Relaxed crystal structures

La3SbN2 (Pmmn), relaxed in r2SCAN:
{"group": "Pmmn", "origin": 2, "cell": {"a": 4.385, "b": 12.608, "c": 5.341}, "sites": [["La", "2a", 0.25, 0.25, 0.2226], ["La", "4e", 0.25, 0.0258, 0.7498], ["Sb", "2b", 0.25, 0.75, 0.3077], ["N", "4e", 0.25, 0.0588, 0.1826]]}

La3SbN2 (P-3m1), relaxed in r2SCAN:
{"group": "P-3m1", "cell": {"a": 3.81, "c": 10.876}, "sites": [["La", "1a", 0, 0, 0], ["La", "2d", "2/3", "1/3", 0.2689], ["Sb", "1b", 0, 0, 0.5], ["N", "2d", "1/3", "2/3", 0.147]]}
